Relaxed point defects in Ag2ZnSnTe2Se2 (C2)

Each is one defect in a periodic cell, named by the atoms that it adds and removes. Nearby atoms may have rearranged, and its site needn't be the most stable one. Unless it was free, the lattice is the bulk crystal's, which may come from another functional.

Zn in place of one Se atom (Ag12Se11Sn6Te12Zn7, charge -2), relaxed in r2SCAN+rVV10:
48
Lattice="-4.4611 8.9831 -5.4973 4.4611 8.9831 5.4973 5.19 0 -10.7254" pbc="T T T"
Zn 1.512 11.037 -14.42
Ag 2.934 11.822 -12.523
Ag 2.162 6.357 -12.358
Te 0.009 7.764 -11.481
Zn 4.925 3.083 -10.827
Zn 5.07 9.072 -10.693
Zn 5.222 15.237 -10.59
Te 2.941 4.729 -10.25
Te 3.039 10.672 -10.054
Ag 0.905 9.075 -9.239
Se -1.196 10.749 -8.898
Se 5.831 7.681 -8.779
Se 5.956 13.718 -8.79
Sn 3.862 0.574 -8.164
Sn 3.853 6.179 -8.067
Sn 3.921 12.298 -7.966
Se 1.863 13.75 -7.289
Se 1.892 7.666 -7.242
Ag -0.212 12.183 -6.873
Ag -0.473 6.365 -6.775
Ag 6.845 8.978 -6.724
Te 4.831 4.222 -6.3
Te 4.784 10.646 -5.875
Te -2.441 8.024 -5.777
Zn 2.56 3.037 -5.418
Zn 2.732 9.084 -5.401
Zn 2.531 15.137 -5.345
Te 0.582 4.706 -4.796
Te 0.637 10.589 -4.786
Te 7.466 7.515 -4.524
Ag 5.332 5.743 -4.071
Ag 5.342 12.238 -3.662
Se 3.486 7.613 -3.586
Ag -1.598 9.635 -3.399
Se 3.278 13.854 -3.348
Sn 1.317 12.309 -2.675
Sn 1.247 0.348 -2.636
Sn 1.403 6.321 -2.635
Se -0.731 7.679 -1.906
Se -0.581 13.862 -1.854
Se 6.101 10.679 -1.73
Ag 4.126 8.951 -1.467
Te 1.919 4.483 -0.575
Te 2.006 10.546 -0.617
Te 4.858 7.611 0.832
Ag 2.866 12.174 1.419
Ag 2.684 6.013 1.557
Se 3.596 10.689 3.459

Zn in place of one Se atom (Ag12Se11Sn6Te12Zn7, charge +1, atomic moments summing to 0.7 μB), relaxed in r2SCAN+rVV10:
48
Lattice="-4.4611 8.9831 -5.4973 4.4611 8.9831 5.4973 5.19 0 -10.7254" pbc="T T T"
Ag 2.708 11.956 -12.514
Ag 2.412 6.06 -12.255
Te 0.224 7.558 -11.489
Zn 5.11 9.071 -10.744
Zn 5.183 15.098 -10.644
Te 3.102 4.516 -10.077
Te 3.003 10.572 -10.143
Ag 0.876 8.979 -9.254
Zn 5.777 1.99 -8.915
Se -1.135 10.691 -8.922
Se 5.862 7.758 -8.784
Se 5.956 13.65 -8.811
Sn 3.863 0.294 -8.077
Sn 3.915 12.258 -8.086
Sn 3.916 6.248 -8.042
Se 1.936 13.733 -7.307
Se 1.905 7.659 -7.237
Ag -0.135 12.16 -7.01
Ag -0.408 6.371 -6.759
Ag 6.819 9.042 -6.663
Te 4.814 4.337 -6.194
Te 4.726 10.675 -5.945
Te -2.457 7.883 -5.785
Zn 2.591 3.011 -5.415
Zn 2.685 9.092 -5.384
Zn 2.615 15.067 -5.326
Te 0.552 4.624 -4.83
Te 0.601 10.686 -4.791
Te 7.456 7.462 -4.556
Ag 5.281 5.812 -3.95
Ag -1.693 9.641 -3.683
Ag 5.312 12.084 -3.639
Se 3.393 7.64 -3.514
Se 3.366 13.816 -3.315
Sn 1.287 6.346 -2.785
Sn 1.393 12.301 -2.653
Sn 1.332 0.299 -2.613
Se -0.769 7.74 -2.003
Se -0.585 13.788 -1.941
Se 6.212 10.571 -1.73
Ag 4.14 8.979 -1.401
Te 2.19 4.75 -0.676
Te 2.048 10.563 -0.582
Zn 0.035 3.388 -0.372
Te 4.989 7.594 0.822
Ag 2.735 6.184 1.612
Ag 2.903 12.083 1.55
Se 3.72 10.659 3.606

Zn in place of one Te atom (Ag12Se12Sn6Te11Zn7, charge +2), relaxed in r2SCAN+rVV10:
48
Lattice="-4.4611 8.9831 -5.4973 4.4611 8.9831 5.4973 5.19 0 -10.7254" pbc="T T T"
Se 1.319 10.826 -14.185
Ag 2.431 6.24 -12.444
Ag 2.313 12.205 -12.227
Te 0.223 7.607 -11.498
Zn 5.132 3.169 -10.706
Zn 5.169 15.011 -10.737
Te 3.136 4.791 -10.156
Te 3.026 10.634 -10.119
Ag 0.918 9.064 -9.301
Se 5.887 7.778 -8.875
Se -1.135 10.632 -8.821
Se 5.93 13.647 -8.825
Sn 3.81 0.257 -8.057
Sn 3.937 12.244 -8.001
Sn 4.043 6.209 -7.903
Se 1.964 7.718 -7.349
Se 1.928 13.692 -7.29
Ag -0.149 6.216 -6.958
Ag 6.842 9.142 -6.906
Ag -0.142 12.136 -6.898
Te -2.389 7.587 -6.041
Te 4.697 10.586 -5.914
Zn 4.627 4.486 -5.721
Zn 2.597 9.049 -5.406
Zn 2.593 15.073 -5.32
Zn 2.579 2.923 -5.225
Te 0.592 4.602 -4.833
Te 0.496 10.549 -4.754
Te 7.538 7.605 -4.734
Ag -1.811 9.266 -3.918
Ag 5.504 12.233 -3.85
Ag 5.444 6.097 -3.77
Se 3.363 7.607 -3.521
Se 3.316 13.703 -3.412
Sn 1.324 6.241 -2.673
Sn 1.287 12.262 -2.715
Sn 1.256 0.255 -2.622
Se -0.676 7.757 -2.025
Se -0.783 13.713 -1.99
Se 6.335 10.77 -1.796
Ag 4.257 9.12 -1.538
Te 2.116 4.604 -0.581
Te 2.097 10.593 -0.627
Zn -0.04 9.118 -0.065
Te 4.981 7.655 0.699
Ag 2.783 6.242 1.544
Ag 2.871 12.086 1.548
Se 3.747 10.728 3.6

Zn in place of one Te atom (Ag12Se12Sn6Te11Zn7, charge -2), relaxed in r2SCAN+rVV10:
48
Lattice="-4.4611 8.9831 -5.4973 4.4611 8.9831 5.4973 5.19 0 -10.7254" pbc="T T T"
Se 1.389 11.119 -13.97
Ag 2.269 6.244 -12.37
Ag 2.454 12.778 -12.184
Te 0.192 7.834 -11.613
Zn 5.07 9.199 -10.861
Zn 5.193 3.157 -10.607
Te 3.13 4.719 -10.244
Te 3.019 10.813 -10.221
Ag 0.939 9.197 -9.338
Se 5.763 7.882 -8.964
Se -1.213 10.679 -8.806
Se 5.984 13.582 -8.814
Sn 4.015 6.165 -7.962
Sn 3.976 12.181 -8.007
Se 1.87 7.667 -7.428
Se 2.048 13.638 -7.091
Ag -0.139 12.157 -6.902
Ag -0.31 6.274 -6.805
Ag 6.863 8.861 -6.708
Te -2.564 7.62 -5.879
Te 4.746 10.509 -5.898
Zn 4.628 4.685 -5.742
Zn 2.615 8.959 -5.526
Te 7.03 6.437 -5.39
Zn 2.796 15.204 -5.284
Zn 2.779 3.211 -5.209
Te 0.574 10.487 -4.812
Te 0.515 4.612 -4.735
Ag -1.897 9.453 -3.885
Ag 5.59 12.079 -3.759
Se 3.303 7.672 -3.451
Ag 5.166 5.899 -3.42
Se 3.544 13.764 -3.421
Sn 8.185 9.339 -2.956
Sn 1.595 12.174 -2.847
Sn 1.223 6.319 -2.673
Sn 1.268 0.231 -2.594
Se -0.36 13.661 -2.259
Se -0.785 7.81 -2.054
Se 6.404 10.845 -1.633
Ag 4.372 9.168 -1.47
Te 2.101 4.652 -0.622
Te 2.125 10.578 -0.628
Zn -0.055 14.761 -0.075
Te 5.021 7.606 0.744
Ag 2.676 6.31 1.53
Ag 2.936 11.949 1.664
Se 3.702 10.573 3.761

Zn in place of one Te atom (Ag12Se12Sn6Te11Zn7, charge -4), loosely relaxed in r2SCAN+rVV10:
48
Lattice="-4.4611 8.9831 -5.4973 4.4611 8.9831 5.4973 5.19 0 -10.7254" pbc="T T T"
Ag 2.229 6.291 -12.416
Ag 2.544 12.027 -12.191
Te 0.061 7.742 -11.644
Zn 5.04 9.212 -10.773
Zn 5.02 3.158 -10.664
Te 3 4.758 -10.229
Te 3.113 10.761 -9.887
Ag 0.936 9.074 -9.404
Se 5.796 7.905 -8.887
Se -1.094 10.7 -8.811
Se 5.676 1.982 -8.613
Sn 4.083 6.101 -7.942
Sn 4.299 12.514 -7.765
Se 1.913 7.591 -7.423
Se 1.96 1.972 -6.981
Se 1.809 13.557 -6.974
Ag -0.339 12.092 -6.753
Ag -0.295 6.27 -6.716
Ag 6.857 8.904 -6.585
Te -2.621 7.605 -5.991
Zn 5.046 4.672 -5.704
Te 4.73 10.377 -5.643
Zn 2.634 8.891 -5.515
Te 7.065 6.435 -5.307
Zn 2.609 15.134 -5.323
Zn 3.124 3.313 -5.206
Te 0.524 10.353 -4.789
Te 0.767 4.608 -4.748
Ag -1.98 9.348 -3.889
Ag 5.497 12.116 -3.633
Se 3.269 7.652 -3.398
Se 3.408 13.79 -3.364
Ag 5.192 5.99 -3.283
Sn 7.943 9.307 -2.911
Sn 1.516 12.118 -2.881
Sn 1.307 0.336 -2.61
Sn 1.209 6.292 -2.599
Se -0.557 13.488 -2.32
Se -0.777 7.826 -1.986
Ag 4.403 9.212 -1.522
Te 2.105 10.566 -0.66
Te 1.962 4.636 -0.498
Zn -0.088 14.661 -0.206
Te 4.974 7.699 0.769
Ag 3.089 11.997 1.511
Ag 2.696 6.358 1.569
Se 1.308 13.93 1.576
Se 3.641 10.621 3.675

Zn in place of one Te atom (Ag12Se12Sn6Te11Zn7, charge +1, atomic moments summing to 0.7 μB), relaxed in r2SCAN+rVV10:
48
Lattice="-4.4611 8.9831 -5.4973 4.4611 8.9831 5.4973 5.19 0 -10.7254" pbc="T T T"
Se 1.314 10.833 -14.19
Ag 2.451 6.198 -12.408
Ag 2.322 12.188 -12.225
Te 0.235 7.597 -11.504
Zn 5.12 3.178 -10.714
Zn 5.161 15.016 -10.734
Te 3.126 4.771 -10.127
Te 3.036 10.628 -10.108
Ag 0.902 9.062 -9.292
Se 5.897 7.794 -8.889
Se -1.147 10.639 -8.819
Se 5.935 13.657 -8.826
Sn 3.811 0.266 -8.041
Sn 3.941 12.247 -8.015
Sn 4.085 6.2 -7.874
Se 1.959 7.69 -7.357
Se 1.929 13.683 -7.29
Ag -0.174 6.214 -6.948
Ag 6.837 9.155 -6.905
Ag -0.15 12.13 -6.894
Te -2.402 7.595 -6.038
Te 4.689 10.6 -5.922
Zn 4.648 4.466 -5.695
Zn 2.59 9.046 -5.442
Zn 2.608 15.074 -5.336
Zn 2.617 2.96 -5.224
Te 0.592 4.604 -4.825
Te 7.538 7.613 -4.725
Te 0.501 10.561 -4.747
Ag -1.816 9.278 -3.931
Ag 5.443 6.098 -3.767
Ag 5.482 12.209 -3.831
Se 3.357 7.61 -3.538
Se 3.308 13.71 -3.412
Sn 1.309 6.252 -2.683
Sn 1.28 12.278 -2.708
Sn 1.26 0.253 -2.634
Se -0.679 7.766 -2.033
Se -0.787 13.728 -1.985
Se 6.34 10.775 -1.772
Ag 4.26 9.103 -1.551
Te 2.105 4.605 -0.597
Te 2.1 10.595 -0.648
Zn -0.036 9.122 -0.065
Te 4.988 7.645 0.695
Ag 2.777 6.228 1.524
Ag 2.868 12.077 1.535
Se 3.751 10.727 3.597

Zn in place of one Ag atom (Ag11Se12Sn6Te12Zn7, charge +1), relaxed in r2SCAN+rVV10:
48
Lattice="-4.4611 8.9831 -5.4973 4.4611 8.9831 5.4973 5.19 0 -10.7254" pbc="T T T"
Se 1.584 10.645 -14.293
Ag 2.433 6.093 -12.28
Ag 2.471 12.135 -12.303
Te 0.243 7.575 -11.45
Zn 5.15 9.151 -10.758
Zn 5.188 15.111 -10.654
Te 3.135 4.575 -10.114
Te 3.059 10.621 -10.103
Ag 0.906 9.088 -9.271
Se 5.864 7.736 -8.859
Se -1.138 10.721 -8.94
Se 5.91 13.688 -8.783
Sn 3.884 6.295 -8.058
Sn 3.938 0.257 -8.028
Sn 3.877 12.289 -8.032
Se 1.85 7.681 -7.284
Se 1.864 13.714 -7.275
Ag -0.222 6.065 -6.926
Ag -0.2 12.115 -6.944
Ag 6.833 9.087 -6.825
Te 4.725 4.623 -6.003
Te -2.32 7.657 -6.029
Te 4.655 10.593 -5.971
Zn 2.631 3.119 -5.376
Zn 2.572 9.068 -5.388
Zn 2.58 15.082 -5.347
Te 0.489 4.571 -4.755
Te 0.437 10.614 -4.737
Te 7.537 7.615 -4.611
Zn -1.639 9.169 -3.965
Ag 5.341 6.106 -3.788
Ag 5.384 12.095 -3.8
Se 3.292 7.746 -3.435
Se 3.286 13.673 -3.438
Sn 1.31 0.343 -2.667
Sn 1.271 6.318 -2.745
Sn 1.278 12.288 -2.625
Se -0.804 7.811 -2.049
Se -0.685 13.777 -1.903
Se 6.416 10.715 -1.813
Ag 4.356 9.104 -1.434
Te 2.094 4.677 -0.649
Te 2.117 10.569 -0.625
Zn 0.069 3.101 -0.008
Te 4.96 7.616 0.797
Ag 2.746 6.125 1.576
Ag 2.767 12.057 1.586
Se 3.743 10.694 3.613

Zn in place of one Sn atom (Ag12Se12Sn5Te12Zn7, charge -2), relaxed in r2SCAN+rVV10:
48
Lattice="-4.4611 8.9831 -5.4973 4.4611 8.9831 5.4973 5.19 0 -10.7254" pbc="T T T"
Se 1.368 10.672 -14.256
Ag 2.413 12.086 -12.362
Ag 2.297 6.161 -12.256
Te 0.158 7.713 -11.576
Zn 5.144 9.116 -10.73
Zn 5.127 15.158 -10.695
Zn 5.208 3.051 -10.626
Te 3.103 4.622 -10.129
Te 3.046 10.622 -10.1
Ag 0.861 9.047 -9.331
Se -1.165 10.735 -8.938
Se 5.877 7.743 -8.797
Se 5.915 13.708 -8.816
Zn 3.894 0.37 -8.044
Sn 3.895 6.269 -8.042
Sn 3.895 12.298 -8.041
Se 1.91 7.74 -7.287
Se 1.874 13.711 -7.274
Ag -0.159 6.108 -6.959
Ag -0.18 12.088 -6.908
Ag 6.912 9.047 -6.744
Te -2.342 7.611 -6.126
Te 4.687 4.613 -5.965
Te 4.736 10.624 -5.978
Zn 2.579 3.051 -5.461
Zn 2.64 9.114 -5.355
Zn 2.663 15.157 -5.392
Te 0.512 4.622 -4.747
Te 0.506 10.573 -4.727
Te 7.63 7.709 -4.508
Ag -1.761 9.141 -3.904
Ag 5.489 6.153 -3.84
Ag 5.398 12.089 -3.721
Se 3.304 13.709 -3.467
Se 3.338 7.707 -3.437
Sn 1.298 0.315 -2.68
Sn 1.298 6.312 -2.681
Sn 1.301 12.294 -2.681
Se -0.739 7.711 -1.926
Se -0.7 13.713 -1.899
Se 6.416 10.664 -1.825
Ag 4.35 9.133 -1.454
Te 2.086 4.621 -0.616
Te 2.089 10.575 -0.632
Te 4.943 7.604 0.767
Ag 2.75 6.11 1.595
Ag 2.783 12.084 1.553
Se 3.758 10.729 3.584

Sn in place of one Se atom (Ag12Se11Sn7Te12Zn6, charge -2), loosely relaxed in r2SCAN+rVV10:
48
Lattice="-4.4611 8.9831 -5.4973 4.4611 8.9831 5.4973 5.19 0 -10.7254" pbc="T T T"
Sn 1.559 10.644 -14.619
Ag 2.721 11.883 -12.475
Ag 2.211 6.256 -12.442
Te 0.069 7.596 -11.415
Zn 5.063 15.184 -10.477
Te 3.039 4.652 -10.287
Te 3.212 10.547 -10.117
Ag 0.913 9.189 -9.33
Se -1.05 10.923 -9.138
Se 5.93 13.57 -8.814
Se 5.975 7.74 -8.634
Sn 3.896 6.274 -8.166
Sn -2.824 9.05 -8.177
Sn 3.801 0.278 -8.046
Sn 3.952 12.156 -7.979
Se 1.844 7.705 -7.342
Se 1.965 13.632 -7.286
Ag -0.17 12.099 -7.006
Ag -0.687 6.77 -6.651
Ag 7.023 9.169 -6.615
Te 4.793 4.347 -6.33
Te 4.762 10.625 -5.81
Zn 2.558 3.122 -5.537
Zn 2.647 9.079 -5.46
Zn 2.456 15.07 -5.339
Te -2.663 8.007 -5.082
Te 0.525 4.8 -4.97
Te 0.602 10.66 -4.77
Te 7.287 7.47 -4.492
Ag 5.222 5.626 -3.951
Ag 5.28 12.38 -3.684
Se 3.373 7.56 -3.648
Se 3.255 13.992 -3.195
Ag -1.296 9.62 -3.011
Sn 1.374 6.238 -2.746
Sn 1.313 12.369 -2.637
Se 6.19 10.684 -1.851
Se -0.644 13.864 -1.837
Se -0.577 7.528 -1.674
Ag 4.222 8.926 -1.605
Te 2.043 4.52 -0.7
Te 2.166 10.565 -0.699
Zn -0.148 3.035 -0.371
Zn 0.168 9.052 0.127
Te 4.818 7.522 0.621
Ag 2.963 12.159 1.392
Ag 2.685 5.996 1.517
Se 3.83 10.573 3.261

Sn in place of one Te atom (Ag12Se12Sn7Te11Zn6, charge -1, atomic moments summing to 0.6 μB), loosely relaxed in r2SCAN+rVV10:
48
Lattice="-4.4611 8.9831 -5.4973 4.4611 8.9831 5.4973 5.19 0 -10.7254" pbc="T T T"
Ag 2.428 6.147 -12.421
Ag 2.659 12.181 -12.125
Te 0.214 7.586 -11.556
Zn 5.123 3.253 -10.735
Te 3.059 4.755 -10.142
Te 3.079 10.521 -10.031
Ag 0.752 9.088 -9.341
Se -1.258 10.715 -8.952
Se 5.876 7.711 -8.853
Se 5.944 13.631 -8.854
Se 5.769 2.112 -8.606
Sn 3.864 0.384 -8.067
Sn 3.912 12.265 -8.025
Sn 3.965 6.196 -7.88
Se 1.893 7.745 -7.383
Se 1.876 13.64 -7.202
Ag -0.228 6.259 -6.87
Ag 6.82 9.097 -6.863
Ag -0.209 12.004 -6.931
Te -2.364 7.753 -5.954
Te 4.691 10.615 -5.933
Sn 4.841 4.469 -5.81
Zn 2.622 3.13 -5.457
Zn 2.588 9.067 -5.457
Zn 2.595 15.1 -5.318
Te 0.46 4.586 -4.794
Te 7.598 7.631 -4.66
Te 0.519 10.58 -4.705
Ag 5.597 6.051 -3.754
Ag -1.9 9.465 -3.791
Ag 5.475 12.122 -3.753
Se 3.371 7.5 -3.674
Se 3.402 13.766 -3.402
Sn 1.258 6.288 -2.753
Sn 1.411 12.289 -2.698
Sn 1.246 0.299 -2.636
Se -0.738 7.793 -2.023
Se -0.573 13.765 -1.961
Se 6.214 10.631 -1.756
Ag 4.214 8.852 -1.626
Te 2.09 4.628 -0.669
Te 2.134 10.493 -0.692
Zn -0.01 9.056 -0.036
Zn 0.062 15.106 0.018
Te 4.943 7.605 0.756
Ag 2.814 11.976 1.494
Ag 2.734 6.102 1.556
Se 3.716 10.735 3.63

Sn in place of one Ag atom (Ag11Se12Sn7Te12Zn6, charge +3), relaxed in r2SCAN+rVV10:
48
Lattice="-4.4611 8.9831 -5.4973 4.4611 8.9831 5.4973 5.19 0 -10.7254" pbc="T T T"
Se 1.521 10.736 -14.229
Ag 2.367 6.046 -12.281
Ag 2.517 12.223 -12.264
Te 0.24 7.557 -11.426
Zn 5.141 9.238 -10.672
Zn 5.116 15.059 -10.571
Te 3.111 4.567 -10.119
Te 3.027 10.649 -10.102
Ag 0.903 9.105 -9.291
Se -1.126 10.731 -8.962
Se 5.841 7.746 -8.862
Se 5.919 13.63 -8.783
Sn 3.883 6.279 -8.074
Sn 3.858 0.191 -7.994
Sn 3.856 12.282 -8.021
Se 1.85 7.68 -7.333
Se 1.854 13.709 -7.251
Ag -0.253 12.173 -7.003
Ag -0.106 6.001 -6.915
Ag 6.773 9.088 -6.83
Te -2.336 7.554 -6.173
Te 4.731 4.636 -6.009
Te 4.645 10.616 -5.945
Zn 2.648 3.145 -5.383
Zn 2.687 8.945 -5.446
Zn 2.568 15.084 -5.336
Te 0.598 10.717 -4.813
Te 0.459 4.508 -4.727
Te 7.514 7.616 -4.626
Sn -1.617 9.185 -4.001
Ag 5.364 6.073 -3.779
Ag 5.353 12.118 -3.777
Se 3.317 7.725 -3.431
Se 3.284 13.701 -3.418
Sn 1.278 0.407 -2.76
Sn 1.338 6.247 -2.778
Sn 1.309 12.348 -2.513
Se -0.8 7.735 -1.964
Se -0.673 13.847 -1.912
Se 6.423 10.749 -1.818
Ag 4.418 9.104 -1.474
Te 2.095 4.705 -0.607
Te 2.146 10.515 -0.637
Zn 0.043 3.164 -0.08
Te 4.948 7.623 0.773
Ag 2.734 6.192 1.59
Ag 2.749 11.964 1.599
Se 3.719 10.657 3.654

Sn in place of one Ag atom (Ag11Se12Sn7Te12Zn6, charge +1), loosely relaxed in r2SCAN+rVV10:
48
Lattice="-4.4611 8.9831 -5.4973 4.4611 8.9831 5.4973 5.19 0 -10.7254" pbc="T T T"
Ag 2.432 6.348 -12.461
Ag 2.441 11.996 -12.344
Te 0.196 7.685 -11.563
Te 2.967 4.806 -10.218
Te 3.141 10.53 -10.138
Ag 0.909 9.081 -9.307
Se -1.146 10.706 -8.995
Se 5.551 2.029 -8.912
Se 5.96 7.677 -8.754
Se 5.919 13.729 -8.808
Sn 3.727 0.38 -8.091
Sn 3.904 6.287 -8.061
Sn 3.917 12.262 -8.077
Se 1.905 7.73 -7.294
Se 1.888 13.627 -7.251
Ag -0.186 6.178 -6.873
Ag -0.077 11.904 -6.937
Ag 6.779 9.135 -6.757
Te 4.722 4.585 -6.017
Te -2.331 7.751 -6.018
Te 4.643 10.644 -5.937
Zn 2.605 3.114 -5.423
Zn 2.601 15.084 -5.376
Zn 2.627 9.023 -5.348
Te 0.538 4.605 -4.747
Te 0.447 10.491 -4.657
Te 7.553 7.606 -4.64
Ag 5.493 5.975 -3.804
Ag 5.365 12.22 -3.803
Se 3.479 7.671 -3.476
Sn -1.951 9.21 -3.417
Se 3.266 13.768 -3.39
Sn 1.284 0.366 -2.702
Sn 1.59 6.134 -2.702
Sn 1.289 12.294 -2.644
Se -0.715 13.71 -1.881
Se -0.377 7.508 -1.837
Se 6.202 10.765 -1.803
Ag 4.273 9.016 -1.394
Te 2.198 4.445 -0.6
Te 2.143 10.594 -0.624
Zn -0.166 3.315 -0.224
Zn 0.03 15.129 0.018
Zn 0.107 9.054 0.054
Te 4.953 7.571 0.806
Ag 2.768 6.021 1.546
Ag 2.776 12.126 1.533
Se 3.678 10.702 3.524

Sn in place of one Ag atom (Ag11Se12Sn7Te12Zn6, charge +2, atomic moments summing to 0.7 μB), loosely relaxed in r2SCAN+rVV10:
48
Lattice="-4.4611 8.9831 -5.4973 4.4611 8.9831 5.4973 5.19 0 -10.7254" pbc="T T T"
Ag 2.381 6.155 -12.37
Ag 2.468 12.132 -12.289
Te 0.23 7.622 -11.498
Zn 5.204 9.146 -10.672
Zn 5.171 15.087 -10.658
Te 3.029 4.662 -10.156
Te 3.083 10.598 -10.123
Ag 0.917 9.092 -9.308
Se -1.13 10.71 -8.975
Se 5.737 1.897 -8.804
Se 5.892 7.72 -8.802
Se 5.925 13.67 -8.815
Sn 3.892 6.28 -8.063
Sn 3.891 12.275 -8.05
Sn 3.785 0.289 -8.035
Se 1.886 7.717 -7.312
Se 1.883 13.68 -7.251
Ag -0.195 12.092 -6.995
Ag -0.101 6.079 -6.88
Ag 6.817 9.086 -6.787
Te -2.321 7.63 -6.123
Te 4.704 4.614 -5.999
Te 4.677 10.616 -5.958
Zn 2.61 3.126 -5.379
Zn 2.673 8.991 -5.392
Zn 2.598 15.094 -5.359
Te 0.555 10.626 -4.778
Te 0.481 4.55 -4.711
Te 7.537 7.596 -4.619
Ag 5.409 6.031 -3.78
Sn -1.729 9.216 -3.795
Ag 5.33 12.15 -3.796
Se 3.376 7.689 -3.445
Se 3.285 13.752 -3.397
Sn 1.286 0.377 -2.734
Sn 1.434 6.198 -2.718
Sn 1.307 12.323 -2.597
Se -0.602 7.612 -1.863
Se -0.699 13.767 -1.913
Se 6.306 10.766 -1.805
Ag 4.338 9.075 -1.452
Te 2.132 4.588 -0.574
Te 2.131 10.554 -0.642
Zn -0.069 3.22 -0.119
Te 4.957 7.607 0.767
Ag 2.759 6.143 1.581
Ag 2.753 12.008 1.574
Se 3.712 10.675 3.598

Sn in place of one Zn atom (Ag32Se32Sn17Te32Zn15, charge +2), relaxed in r2SCAN+rVV10:
128
Lattice="5.19 11.9774 -10.7254 -5.19 11.9774 10.7254 16.7071 0 -5.0935" pbc="T T T"
Sn 20.49 12.184 -13.091
Se 18.569 13.736 -12.395
Ag 16.502 12.129 -12.039
Te 14.356 13.607 -11.188
Zn 12.288 12.06 -10.618
Zn 19.288 9.097 -10.476
Zn 19.273 15.082 -10.426
Te 10.2 13.596 -9.985
Te 17.202 10.604 -9.873
Te 17.204 16.607 -9.842
Ag 8.057 12.115 -9.132
Ag 15.023 9.137 -9.007
Ag 15.017 15.14 -8.999
Se 12.962 10.713 -8.666
Se 5.925 13.64 -8.68
Se 12.958 16.714 -8.66
Sn 17.959 6.34 -7.86
Sn 10.964 9.268 -7.935
Sn 10.982 15.26 -7.898
Sn 17.992 12.262 -7.782
Se 8.989 16.725 -7.166
Se 8.959 10.692 -7.145
Se 15.972 7.724 -7.005
Se 15.998 13.715 -7.04
Se 16.006 19.696 -7.037
Ag 6.879 9.112 -6.803
Ag 13.843 6.205 -6.724
Ag 13.923 12.141 -6.675
Ag 6.949 15.181 -6.726
Ag 13.929 18.126 -6.664
Te 4.716 10.585 -5.946
Te 4.705 16.57 -5.949
Te 11.71 7.648 -5.796
Te 11.759 13.604 -5.817
Te 11.759 19.586 -5.828
Zn 9.631 6.094 -5.238
Zn 9.671 12.09 -5.23
Zn 9.668 18.085 -5.214
Sn 16.7 3.106 -5.087
Zn 16.709 15.079 -5.105
Te 7.548 7.615 -4.612
Te 7.562 13.579 -4.611
Te 7.568 19.584 -4.63
Te 14.491 4.721 -4.466
Te 14.613 10.621 -4.491
Te 14.611 16.597 -4.502
Te 14.601 22.566 -4.512
Ag 5.368 6.152 -3.774
Ag 5.36 12.136 -3.759
Ag 5.384 18.136 -3.772
Ag 12.328 3.123 -3.63
Ag 12.429 9.184 -3.613
Ag 12.433 15.141 -3.632
Ag 12.4 21.112 -3.639
Se 3.301 7.73 -3.438
Se 3.295 13.702 -3.431
Se 3.315 19.701 -3.432
Se 10.328 4.753 -3.282
Se 10.343 10.722 -3.289
Se 10.356 16.699 -3.297
Se 10.349 22.687 -3.299
Sn 1.316 18.259 -2.67
Sn 8.354 21.247 -2.552
Sn 8.35 3.267 -2.546
Sn 8.348 9.273 -2.535
Sn 8.355 15.269 -2.542
Sn 15.392 18.252 -2.419
Se 6.366 4.743 -1.811
Se 6.348 10.718 -1.802
Se 6.347 16.702 -1.814
Se 6.357 22.685 -1.81
Se 13.387 7.729 -1.658
Se 13.412 13.707 -1.671
Se 13.393 19.704 -1.675
Ag 4.361 3.104 -1.446
Ag 4.268 9.163 -1.448
Ag 4.269 15.131 -1.447
Ag 4.297 21.103 -1.439
Ag 11.311 6.149 -1.277
Ag 11.346 12.129 -1.309
Ag 11.315 18.13 -1.314
Te 2.215 4.697 -0.627
Te 2.104 10.618 -0.603
Te 2.107 16.596 -0.597
Te 2.119 22.562 -0.574
Te 9.151 7.618 -0.456
Te 9.155 13.574 -0.479
Te 9.156 19.598 -0.473
Zn 0.003 9.143 -0.005
Zn 0.001 21.029 -0.002
Zn 7.064 6.095 0.135
Zn 7.043 12.081 0.135
Zn 7.058 18.097 0.089
Te 4.982 7.628 0.708
Te 4.957 13.601 0.726
Te 4.958 19.581 0.726
Te 12.013 10.591 0.863
Te 12.004 16.578 0.856
Ag 2.823 6.208 1.646
Ag 2.774 12.143 1.599
Ag 2.765 18.129 1.586
Ag 9.82 9.133 1.734
Ag 9.755 15.175 1.659
Se 0.723 7.73 1.914
Se 0.706 13.711 1.927
Se 0.696 19.692 1.936
Se 7.714 16.729 2.048
Se 7.746 10.694 2.051
Sn -1.282 12.263 2.694
Sn -1.258 6.347 2.783
Sn 5.744 9.261 2.832
Sn 5.723 15.265 2.803
Se 3.748 10.711 3.556
Se 10.788 13.646 3.586
Se 3.736 16.712 3.557
Ag 1.687 9.131 3.938
Ag 1.671 15.12 3.919
Ag 8.642 12.101 4.064
Te -0.478 10.603 4.778
Te -0.486 16.61 4.758
Te 6.523 13.611 4.887
Zn -2.567 15.093 5.321
Zn -2.569 9.096 5.369
Zn 4.444 12.059 5.498
Te 2.37 13.599 6.089
Ag 0.203 12.141 6.96
Se -1.865 13.732 7.285
Sn -3.778 12.187 8.014
